Relaxed structures: amorphous SiO2/HfO2 with an oxide layer of 50% Dy and 50% Zr

Each slab has the added oxide between SiO2 below and HfO2 above. Learned potentials melted, quenched and relaxed it. DFT then relaxed only its middle, for up to 12 steps.

A slab (Dy4Hf24O110Si24Zr4), relaxed in r2SCAN:
166
Lattice="10.5 0 0 0 10.5 0 0 0 29" pbc="T T F"
O 8.124 0.929 5.17
O 7.974 6.078 5.314
O 0.269 1.223 5.442
O 9.106 3.44 5.371
O 7.489 8.835 5.387
O 5.513 0.102 5.483
Si 9.298 1.867 5.808
Si 7.098 10.354 5.832
O 2.879 0.58 5.982
O 4.642 2.486 6.075
Si 8.251 4.642 6.093
O 5.643 7.14 6.107
Si 7.268 7.373 6.068
O 1.047 9.253 6.247
O 6.774 4.021 6.292
O 4.247 4.987 6.329
Si 1.318 0.357 6.363
Si 4.408 0.924 6.367
O 2.831 7.26 6.426
Si 4.265 6.544 6.749
Si 5.257 3.793 6.761
Si 1.547 7.996 7.153
O 7.22 0.104 7.444
O 9.171 1.807 7.428
O 0.276 7.023 7.436
O 9.016 5.047 7.482
O 8.074 7.434 7.501
O 1.049 0.831 7.899
O 4.71 0.629 7.957
Si 9.333 6.546 8.056
O 5.75 8.758 8.26
O 5.366 3.629 8.374
O 4.401 6.579 8.371
Si 6.03 10.327 8.497
Si 10.263 1.562 8.581
O 2.059 8.61 8.56
O 2.837 3.448 8.934
O 0.274 2.966 9.269
Si 5.098 7.692 9.284
Si 4.348 3.165 9.579
O 9.455 0.688 9.672
O 9.251 6.476 9.655
O 6.742 0.147 9.913
Si 1.614 3.457 10.016
Si 2.441 8.695 10.097
O 4.247 1.621 10.21
O 6.24 7.075 10.211
O 4.01 8.346 10.289
Si 8.083 0.894 10.532
O 1.458 7.579 10.705
O 2.311 10.212 10.652
O 1.62 4.875 10.803
O 7.707 2.345 11.037
O 4.593 3.976 10.96
Si 3.063 1.047 11.17
O 1.965 2.313 11.173
Si 8.983 6.705 11.232
O 8.907 8.293 11.476
Si 1.273 6.253 11.618
Si 6.255 6.876 11.815
O 8.477 0.201 12.004
O 10.215 6.046 12.011
O 7.678 6.104 12.002
O 5.003 6.046 12.354
Si 4.864 4.433 12.508
O 6.148 8.257 12.598
Si 9.116 9.356 12.685
O 3.387 0.932 12.75
O 1.985 6.656 12.98
Dy 7.195 1.924 13.14
O 6.215 3.87 13.204
O 0.129 9.296 13.174
O 5.88 0.168 13.362
O 10.423 2.043 13.507
Dy 2.056 2.603 13.569
O 3.625 4.234 13.557
Si 6.488 9.232 13.833
O 8.109 9.194 13.981
Hf 1.256 8.03 14.282
Zr 4.056 0.151 14.716
O 2.686 9.177 14.88
O 9.396 4.713 14.953
O 7.885 2.578 15.204
Hf 9.865 2.727 15.157
O 5.663 8.937 15.193
O 1.316 3.758 15.299
Dy 7.241 4.863 15.328
O 5.561 6.378 15.349
O 2.815 1.566 15.364
O 10.162 7.382 15.433
O 2.134 6.48 15.499
Zr 3.882 5.31 15.581
O 5.519 1.03 15.757
O 5.335 3.884 15.877
Hf 0.425 5.513 15.957
O 10.336 1.687 16.873
O 7.671 6.552 16.924
Zr 5.818 7.688 16.946
Zr 5.816 2.365 17.09
Dy 2.099 2.566 17.289
O 3.349 4.367 17.343
O 3.965 6.739 17.3
O 7.591 3.964 17.52
O 0.146 4.117 17.571
Hf 9.249 7.811 17.629
O 7.496 8.976 17.577
O 0.533 9.112 17.571
O 3.903 9.276 17.569
O 0.61 6.626 17.681
Hf 2.323 7.933 17.892
O 7.34 1.425 18.064
O 4.298 1.751 18.182
Hf 9.062 2.611 18.168
O 5.807 6.541 18.843
O 1.973 1.073 18.874
Hf 3.854 0.041 19.095
Hf 3.997 5.308 19.06
Hf 7.38 5.323 19.053
O 9.119 6.433 19.12
Hf 7.57 10.272 19.136
Hf 0.451 10.387 19.129
Hf 0.551 5.271 19.221
O 9.362 1.096 19.429
O 2.371 6.546 19.37
O 9.232 9.054 19.52
O 2.181 3.998 19.597
O 5.674 4.066 19.555
O 2.222 9.159 19.598
O 5.705 9.681 19.597
O 9.238 3.937 19.678
O 0.469 5.14 21.265
O 3.966 5.148 21.262
O 7.465 5.149 21.265
O 0.465 10.39 21.261
O 3.965 10.397 21.257
O 7.465 10.397 21.259
O 0.466 7.864 21.446
O 0.467 2.614 21.455
O 3.966 2.622 21.458
O 7.469 2.623 21.453
O 3.967 7.87 21.46
O 7.465 7.871 21.458
Hf 2.216 3.735 21.747
Hf 5.718 3.739 21.743
Hf 9.22 3.737 21.746
Hf 2.215 8.984 21.739
Hf 5.715 8.987 21.745
Hf 9.217 8.986 21.74
Hf 0.466 1.146 22.846
Hf 3.965 1.149 22.843
Hf 7.466 1.153 22.842
Hf 0.466 6.401 22.844
Hf 3.965 6.399 22.849
Hf 7.465 6.402 22.849
O 2.219 5.106 23.219
O 5.714 5.108 23.217
O 9.216 5.108 23.218
O 2.215 10.354 23.211
O 5.713 10.359 23.214
O 9.215 10.356 23.213
O 2.214 2.296 23.275
O 5.718 2.299 23.267
O 9.216 2.298 23.272
O 2.211 7.549 23.27
O 5.716 7.55 23.276
O 9.22 7.551 23.269

A slab (Dy4Hf24O110Si24Zr4), relaxed in r2SCAN:
166
Lattice="10.5 0 0 0 10.5 0 0 0 29" pbc="T T F"
O 4.651 5.591 5.147
O 7.371 4.934 5.175
O 1.428 1.684 5.422
O 9.384 2.866 5.417
O 2.756 3.813 5.383
O 6.246 7.569 5.361
O 9.777 0.232 5.686
Si 6.162 5.963 5.664
O 4.251 1.66 5.849
Si 10.389 1.69 5.99
O 6.855 2.518 6.026
Si 8.045 3.649 6.003
Si 3.29 5.213 5.965
O 2.093 6.323 5.978
O 6.211 10.37 5.987
Si 2.782 2.344 6.071
O 8.3 8.687 6.135
O 0.492 8.458 6.325
Si 6.706 8.83 6.307
Si 5.757 1.38 6.462
Si 9.676 9.382 6.57
Si 1.117 7.121 7.016
O 6.214 5.723 7.269
O 8.59 4.231 7.443
O 3.717 4.89 7.495
O 10.267 6.33 7.502
O 10.495 1.789 7.622
O 2.528 2.356 7.689
O 6.161 8.542 7.804
O 5.701 1.542 8.075
O 9.468 9.701 8.141
O 0.676 4.146 8.307
Si 9.78 4.975 8.268
Si 5.046 5.304 8.301
O 2.06 7.514 8.287
Si 1.121 2.605 8.463
O 3.757 9.215 8.782
Si 5.094 8.331 8.99
O 5.66 4.076 9.148
O 4.795 6.669 9.185
Si 5.734 2.464 9.409
Si 2.332 8.65 9.432
O 1.155 9.807 9.491
Si 10.03 9.73 9.665
O 9.419 5.304 9.788
O 1.366 2.35 10.024
O 4.405 2.13 10.234
O 7.112 2.105 10.229
O 9.329 0.539 10.378
O 5.557 8.578 10.507
O 2.811 4.798 10.669
O 9.693 8.557 10.744
O 2.545 8.004 10.854
Si 1.934 3.561 11.055
Si 7.943 1.029 11.157
Si 9.706 5.083 11.378
Dy 4.024 6.583 11.463
O 6.923 10.375 11.62
O 0.411 3.931 11.652
O 4.231 0.119 11.801
Si 4.17 1.751 11.803
Si 5.502 9.578 11.846
O 8.324 4.695 12.013
O 2.622 2.406 12.099
O 10.334 6.422 12.076
Si 9.901 7.975 12.277
O 8.592 1.747 12.455
Dy 0.358 1.51 12.639
O 5.275 2.357 12.731
O 4.519 5.217 12.918
O 5.299 8.538 13.015
O 0.549 8.839 13.06
Dy 7.132 3.383 13.159
O 8.542 8.097 13.155
O 0.623 2.798 14.166
O 1.419 0.349 14.304
O 1.903 5.343 14.498
Si 1.399 9.21 14.453
Hf 3.871 4.73 14.643
Si 8.013 7.62 14.65
O 2.808 8.439 14.637
O 6.563 6.835 14.748
O 8.534 3.918 14.773
O 5.798 3.928 14.956
Zr 10.459 4.673 15.009
O 8.937 6.376 15.125
Dy 5.074 8.585 15.294
O 5.098 0.321 15.421
O 3.442 2.836 15.538
O 7.694 8.922 15.589
Zr 1.717 1.916 15.773
O 4.058 6.331 15.792
O 0.647 8.739 15.812
Zr 7.194 5.114 15.855
Zr 2.139 6.882 16.242
Hf 5.406 1.935 16.415
O 0.504 3.317 16.549
O 0.456 5.849 16.517
O 7.089 3.29 16.972
O 1.722 0.643 17.382
O 5.807 8.346 17.618
Hf 7.625 9.355 17.631
O 6.574 0.673 17.671
O 6.551 5.712 17.715
O 9.362 8.16 17.708
O 2.354 8.231 17.825
O 9.377 0.178 17.863
Hf 0.499 9.347 17.875
O 2.327 5.644 18.008
O 4.269 1.922 18.068
O 9.232 5.474 18.192
Hf 0.588 4.506 18.258
Hf 7.663 4.149 18.701
O 9.417 3.099 18.961
O 1.738 3.102 19.125
Hf 2.507 1.377 19.217
Hf 6.005 6.997 19.192
Hf 5.81 1.289 19.493
Hf 9.421 1.264 19.539
Hf 2.269 6.972 19.498
Hf 9.301 7.055 19.471
O 7.602 8.271 19.453
O 6.335 3.121 19.626
O 0.531 8.23 19.594
O 4.184 6.468 19.849
O 0.729 0.408 19.872
O 7.646 0.466 20.033
O 0.626 5.707 19.998
O 4.089 0.361 20.072
O 7.546 5.75 20.062
O 2.378 1.648 21.674
O 5.873 1.646 21.668
O 9.382 1.649 21.666
O 2.379 6.896 21.67
O 5.876 6.897 21.67
O 9.38 6.9 21.668
O 2.377 4.374 21.864
O 5.874 4.375 21.859
O 9.376 4.377 21.861
O 2.379 9.623 21.862
O 5.875 9.625 21.866
O 9.379 9.629 21.862
Hf 0.63 0.245 22.155
Hf 4.126 0.243 22.159
Hf 7.627 0.242 22.153
Hf 0.626 5.494 22.154
Hf 4.125 5.495 22.155
Hf 7.625 5.494 22.154
Hf 5.875 2.909 23.249
Hf 9.376 2.908 23.249
Hf 2.376 2.91 23.256
Hf 2.377 8.159 23.253
Hf 5.876 8.158 23.254
Hf 9.378 8.161 23.25
O 0.627 1.619 23.625
O 4.128 1.62 23.628
O 7.627 1.619 23.619
O 0.627 6.871 23.622
O 4.126 6.869 23.625
O 7.628 6.87 23.622
O 0.624 4.06 23.679
O 4.126 4.061 23.681
O 7.623 4.059 23.675
O 0.627 9.312 23.68
O 4.125 9.31 23.686
O 7.627 9.31 23.679

A slab (Dy4Hf24O110Si24Zr4), relaxed in r2SCAN:
166
Lattice="10.5 0 0 0 10.5 0 0 0 30" pbc="T T F"
O 0.847 8.879 5.465
O 0.932 1.259 5.68
O 0.265 6.257 5.791
O 2.784 7.264 5.807
Si 1.23 7.497 6.235
Si 0.783 10.255 6.316
O 1.045 3.868 6.385
O 5.348 8.243 6.417
O 8.918 4.305 6.454
O 4.71 5.647 6.545
Si 10.377 4.962 6.698
Si 4.135 7.156 6.664
Si 1.398 2.364 6.809
O 9.794 10.191 6.912
O 8.168 1.87 7.035
O 2.973 2.084 7.111
O 4.761 0.127 7.201
O 6.418 3.913 7.232
O 2.071 10.156 7.334
Si 7.937 3.423 7.408
O 7.31 9.97 7.417
Si 5.804 9.42 7.485
Si 8.584 0.428 7.659
Si 3.33 0.616 7.74
Si 5.347 4.935 7.86
O 1.03 7.616 7.864
O 0.608 2.029 8.19
O 3.703 7.353 8.222
O 10.328 5.417 8.26
O 4.253 4.157 8.769
O 5.888 6.121 8.882
O 8.192 3.64 8.982
Si 0.256 6.779 9.029
O 5.713 8.797 8.989
O 9.165 0.664 9.181
O 3.46 0.611 9.348
Si 9.789 2.27 9.291
Si 4.938 7.411 9.279
O 9.597 7.483 9.945
O 1.407 6.521 10.169
Si 4.218 3.897 10.357
O 10.415 2.859 10.619
O 4.101 7.208 10.699
Si 3.476 0.941 10.861
O 3.664 2.52 10.94
O 2.989 4.797 10.862
O 5.647 4.149 11.081
Si 2.72 6.397 11.117
Si 9.718 8.185 11.445
O 0.641 8.972 11.43
O 4.733 0.186 11.522
O 2.102 0.581 11.562
O 8.571 9.353 11.62
Dy 0.983 4.011 12.114
Si 1.599 9.802 12.413
Si 6.005 3.773 12.623
O 8.517 1.355 12.711
O 2.278 6.238 12.655
O 9.666 7.234 12.749
O 7.592 3.856 12.887
Si 8.162 10.287 12.866
Si 5.333 0.559 12.957
O 5.613 2.192 12.984
O 2.734 8.971 13.141
O 6.596 10.129 13.184
O 0.798 0.108 13.622
Si 8.527 2.722 13.648
O 2.242 3.148 13.564
O 4.939 4.474 13.607
O 10.063 3.268 13.699
O 4.301 0.568 14.172
O 8.887 9.733 14.232
Dy 3.502 6.05 14.541
Hf 4.005 2.65 14.609
Zr 9.527 7.366 14.844
Si 10.275 10.306 14.874
O 7.911 2.395 15.093
O 7.546 7.273 15.066
Dy 2.709 9.801 15.174
Zr 1.024 2.745 15.335
O 10.473 5.716 15.324
O 0.368 8.957 15.544
O 10.297 1.135 15.725
O 2.602 1.585 15.722
O 3.056 4.273 15.704
O 2.925 7.648 15.88
O 5.265 2.923 16.124
O 5.173 5.912 16.171
O 7.976 4.851 16.517
Zr 6.948 6.595 16.792
O 4.024 9.801 16.869
Zr 7.26 2.909 16.956
O 0.722 3.656 16.997
O 9.216 7.244 17.036
Hf 9.864 5.035 17.175
Hf 4.298 4.402 17.36
Hf 3.559 8.044 17.721
O 5.653 7.822 18.042
O 6.393 1.637 18.247
O 8.911 3.169 18.32
O 6.122 4.229 18.256
Dy 4.44 0.723 18.412
O 3.513 6.023 18.453
O 1.687 8.655 18.527
Hf 10.273 8.07 18.598
O 3.814 2.876 18.666
O 9.317 9.753 18.682
O 10.207 5.962 18.942
O 7.426 6.667 19.264
O 4.04 9.31 19.462
Si 6.207 7.743 19.598
O 2.287 0.894 20.048
Hf 6.181 2.926 19.954
O 6.848 9.119 20.088
Hf 9.254 2.662 20.288
O 7.663 1.419 20.427
Hf 8.542 10.052 20.44
Hf 8.871 5.845 20.47
Hf 3.326 5.935 20.489
Hf 2.494 9.441 20.537
Hf 3.091 2.65 20.553
O 7.69 4.129 20.58
O 2.171 4.37 20.559
O 9.685 7.93 20.641
O 4.908 1.432 20.695
O 5.126 7.247 20.705
O 10.143 0.895 20.918
O 4.804 4.236 20.887
O 2.182 7.521 20.854
O 10.156 4.329 20.971
O 3.687 2.61 22.532
O 8.934 2.609 22.528
O 3.682 6.102 22.534
O 8.931 6.102 22.536
O 3.685 9.601 22.535
O 8.934 9.599 22.534
O 0.96 2.605 22.729
O 6.211 2.604 22.724
O 0.957 6.104 22.737
O 6.209 6.103 22.731
O 0.96 9.601 22.732
O 6.21 9.602 22.729
Hf 5.098 0.854 23.018
Hf 10.348 0.854 23.015
Hf 5.094 4.353 23.017
Hf 10.345 4.353 23.021
Hf 5.095 7.851 23.018
Hf 10.345 7.853 23.024
Hf 2.432 2.604 24.116
Hf 7.682 2.604 24.112
Hf 2.431 6.102 24.121
Hf 7.68 6.102 24.119
Hf 2.431 9.602 24.119
Hf 7.68 9.602 24.117
O 1.285 0.854 24.542
O 3.725 0.855 24.488
O 6.535 0.855 24.542
O 8.974 0.856 24.483
O 1.282 4.352 24.548
O 3.723 4.353 24.49
O 6.532 4.352 24.542
O 8.973 4.352 24.492
O 3.722 7.852 24.489
O 6.532 7.854 24.544
O 8.972 7.853 24.494
O 1.282 7.855 24.552
